Relaxed surfaces of Ti3C2B (Cmcm)

Miller indices refer to the conventional cell with roughly a = 3.1 Å, b = 26.6 Å, c = 3.0 Å. A slab's termination, or an adsorbate's site, needn't be the most stable one. Unless it was free, the lattice is the bulk crystal's, which may come from another functional.

A (010) slab (2 B, 4 C and 6 Ti atoms), relaxed in r2SCAN with the first 4 atoms held:
12
Lattice="3.0425 0 0 0 3.1238 0 0 0 25.7812" pbc="T T F"
C 2.282 0 11.9
Ti 0.761 1.562 12.015
Ti 2.282 0 14.113
C 0.761 1.562 14.074
Ti 0.761 0 7.393
B 2.282 1.562 8.113
B 0.761 1.562 9.036
Ti 2.282 0 9.813
Ti 0.761 1.562 16.226
C 2.282 0 16.251
Ti 2.282 0 18.316
C 0.761 1.562 18.43

A (010) slab (2 B, 4 C and 6 Ti atoms), relaxed in r2SCAN:
12
Lattice="3.0425 0 0 0 3.1238 0 0 0 25.7553" pbc="T T F"
C 2.282 1.562 7.384
Ti 0.761 0 7.473
Ti 2.282 1.562 9.505
C 0.761 0 9.568
Ti 0.761 0 11.656
B 2.282 1.562 12.396
B 0.761 1.562 13.359
Ti 2.282 0 14.099
C 2.282 0 16.187
Ti 0.761 1.562 16.25
Ti 2.282 0 18.283
C 0.761 1.562 18.371

A (111) slab (10 B, 20 C and 30 Ti atoms), relaxed in r2SCAN:
60
Lattice="4.3606 0 0 -1.1189 13.2066 0 0 0 24.3968" pbc="T T F"
B 3.867 0.359 7.416
Ti 1.654 1.056 7.358
C 1.743 3.075 7.58
Ti 3.916 3.185 7.738
C -0.42 5.239 7.772
Ti 1.762 5.262 7.892
C 1.764 7.409 7.945
Ti -0.417 7.364 8.059
C -0.433 9.595 8.085
Ti 1.751 9.424 8.218
Ti -0.53 11.667 8.216
B 1.674 12.504 8.291
B 1.729 0.076 9.48
Ti 3.91 0.847 9.597
C 3.953 2.92 9.772
Ti 1.764 2.997 9.811
C 1.783 5.067 9.947
Ti -0.396 5.095 9.994
C -0.393 7.241 10.115
Ti 1.788 7.202 10.158
Ti -0.402 9.312 10.299
C 1.78 9.406 10.272
Ti 1.758 11.502 10.426
B -0.44 12.248 10.485
B 2.878 13.092 11.69
Ti 1.823 0.634 11.763
C 1.818 2.708 11.944
Ti 3.997 2.814 11.957
C -0.36 4.882 12.114
Ti 1.821 4.913 12.115
Ti -0.357 7.035 12.281
C 1.824 7.065 12.283
Ti 1.827 9.134 12.439
C -0.355 9.24 12.452
Ti -0.359 11.313 12.634
B 1.828 12.062 12.707
B 0.785 12.906 13.912
Ti 4.066 0.446 13.971
C 4.044 2.542 14.124
Ti 1.866 2.635 14.098
Ti -0.324 4.746 14.238
C 1.857 4.706 14.282
C -0.32 6.881 14.449
Ti 1.86 6.853 14.402
Ti -0.3 8.95 14.585
C 1.871 9.028 14.625
Ti 1.915 11.101 14.8
B -0.265 11.872 14.917
B 3.031 12.65 16.105
Ti 1.994 0.28 16.181
Ti 4.074 2.524 16.178
C 1.897 2.352 16.312
Ti 1.881 4.584 16.338
C -0.3 4.538 16.452
Ti -0.298 6.686 16.505
C 1.884 6.709 16.625
Ti 1.909 8.762 16.659
C -0.279 8.873 16.817
Ti -0.19 10.892 17.039
B 1.957 11.589 16.981

A (101) slab (20 B, 40 C and 60 Ti atoms), relaxed in r2SCAN:
120
Lattice="4.3606 0 0 0 26.3231 0 0 0 24.508" pbc="T T F"
Ti 1.706 14.459 7.298
Ti 3.887 25.025 7.298
B 3.852 13.768 7.41
C 1.621 16.487 7.367
C 3.785 18.656 7.393
C 1.605 20.829 7.393
C 3.801 22.998 7.367
B 1.672 25.716 7.41
Ti 3.807 16.609 7.516
Ti 1.605 18.691 7.509
Ti 3.785 20.794 7.509
Ti 1.627 22.875 7.516
B 2.745 0.382 8.364
Ti 0.587 1.221 8.355
C 0.485 3.299 8.379
C 2.646 5.491 8.406
C 0.466 7.671 8.406
C 2.665 9.862 8.379
Ti 2.767 11.94 8.355
B 0.565 12.779 8.364
Ti 2.663 3.458 8.526
Ti 0.466 5.524 8.525
Ti 2.647 7.637 8.525
Ti 0.482 9.703 8.526
B 1.628 13.648 9.49
Ti 3.809 14.426 9.547
Ti 1.629 25.059 9.547
B 3.809 25.836 9.49
C 3.77 16.504 9.566
Ti 1.599 16.585 9.6
C 1.582 18.655 9.575
Ti 3.761 18.688 9.62
Ti 1.581 20.797 9.62
C 3.763 20.83 9.575
Ti 3.779 22.9 9.6
C 1.59 22.98 9.566
B 0.497 0.465 10.571
Ti 2.659 1.213 10.57
C 2.632 3.316 10.573
Ti 0.454 3.406 10.607
C 0.442 5.488 10.584
Ti 2.622 5.522 10.63
Ti 0.441 7.639 10.63
C 2.622 7.674 10.584
C 0.452 9.846 10.573
Ti 2.635 9.756 10.607
Ti 0.479 11.948 10.57
B 2.677 12.696 10.571
B 3.721 13.634 11.707
Ti 1.535 14.387 11.721
C 1.545 16.467 11.749
C 3.725 23.017 11.749
Ti 3.715 25.098 11.721
B 1.541 25.851 11.707
Ti 3.725 16.574 11.753
C 3.725 18.648 11.751
Ti 1.545 18.678 11.751
C 1.545 20.837 11.751
Ti 3.725 20.806 11.751
Ti 1.544 22.911 11.753
B 2.59 0.473 12.801
Ti 0.415 1.225 12.787
C 0.406 3.306 12.759
Ti 2.586 3.412 12.755
Ti 0.405 5.517 12.757
C 2.586 5.486 12.757
Ti 2.586 7.645 12.757
C 0.405 7.675 12.757
Ti 0.406 9.749 12.755
C 2.586 9.856 12.759
Ti 2.596 11.937 12.787
B 0.409 12.689 12.801
B 1.453 13.627 13.937
Ti 3.652 14.375 13.938
C 3.679 16.478 13.935
Ti 1.496 16.567 13.901
C 1.509 18.649 13.924
Ti 3.689 18.684 13.878
Ti 1.509 20.801 13.878
C 3.689 20.835 13.924
Ti 3.676 22.917 13.901
C 1.498 23.007 13.935
Ti 1.472 25.11 13.938
B 3.633 25.858 13.937
C 2.541 3.343 14.942
Ti 0.351 3.423 14.908
C 0.368 5.493 14.933
Ti 2.55 5.526 14.888
Ti 0.369 7.635 14.888
C 2.548 7.668 14.933
Ti 2.532 9.738 14.908
C 0.36 9.819 14.942
B 0.322 0.487 15.018
Ti 2.502 1.264 14.961
Ti 0.322 11.897 14.961
B 2.502 12.675 15.018
Ti 3.648 16.62 15.982
Ti 1.484 18.686 15.983
Ti 3.664 20.799 15.983
Ti 1.468 22.865 15.982
B 3.566 13.544 16.144
C 1.466 16.461 16.129
C 3.665 18.652 16.102
C 1.485 20.832 16.102
C 3.646 23.024 16.129
B 1.385 25.941 16.144
Ti 1.364 14.383 16.153
Ti 3.544 25.102 16.153
Ti 2.503 3.448 16.992
Ti 0.346 5.529 16.999
Ti 2.526 7.632 16.999
Ti 0.323 9.714 16.992
B 2.459 0.607 17.098
C 0.33 3.326 17.141
C 2.526 5.495 17.115
C 0.345 7.667 17.115
C 2.51 9.836 17.141
B 0.278 12.555 17.098
Ti 0.244 1.298 17.21
Ti 2.424 11.864 17.21

A (131) slab (10 B, 20 C and 30 Ti atoms), relaxed in r2SCAN with the first 24 atoms held:
60
Lattice="4.3606 0 0 1.0039 13.5615 0 0 0 25.4212" pbc="T T F"
C 4.002 3.619 10.675
Ti 1.822 3.657 10.684
C 1.822 5.739 11.201
Ti 4.002 5.701 11.192
B 2.884 11.786 11.581
Ti 1.822 7.737 11.698
C 4.002 7.848 11.725
Ti 5.064 12.527 11.765
Ti 4.002 9.867 12.227
C 4.06 0.984 12.266
Ti 1.88 1.096 12.294
B 1.822 10.608 12.411
C 1.88 3.094 12.79
Ti 4.06 3.132 12.8
Ti 1.88 5.176 13.307
C 4.06 5.213 13.317
B 5.121 11.26 13.696
Ti 4.06 7.211 13.813
C 1.88 7.323 13.841
Ti 2.941 12.002 13.88
Ti 1.88 9.342 14.342
C 1.937 0.459 14.381
Ti 4.117 0.571 14.409
B 4.06 10.083 14.526
B 2.733 13.01 7.439
Ti 3.867 0.125 7.493
C 3.967 2.066 8.006
Ti 3.767 11.112 7.955
B 1.65 11.851 8.144
Ti 1.779 2.127 8.187
C 1.802 4.152 8.546
Ti 3.983 4.151 8.67
C 3.987 6.264 9.064
Ti 1.805 6.194 9.174
B 4.96 12.377 9.443
C 1.8 8.368 9.558
Ti 3.978 8.202 9.687
Ti 2.788 13.109 9.686
Ti 1.76 10.388 9.982
C 1.82 1.556 10.159
Ti 3.994 1.613 10.216
B 3.919 11.162 10.238
Ti 1.913 2.611 14.859
C 4.093 2.576 14.903
C 1.906 4.681 15.414
Ti 4.087 4.653 15.357
B 3.024 10.717 15.833
Ti 1.916 6.716 16.003
C 4.092 6.832 16.037
Ti 0.853 11.492 16.029
Ti 1.95 0.09 16.409
Ti 4.184 8.875 16.486
B 1.951 9.567 16.549
C 5.135 13.486 16.52
Ti 4.11 2.084 16.909
C 1.929 2.015 17.008
Ti 1.914 4.118 17.405
C 4.095 4.106 17.525
Ti 4.094 6.034 17.943
C 1.907 6.094 18.002
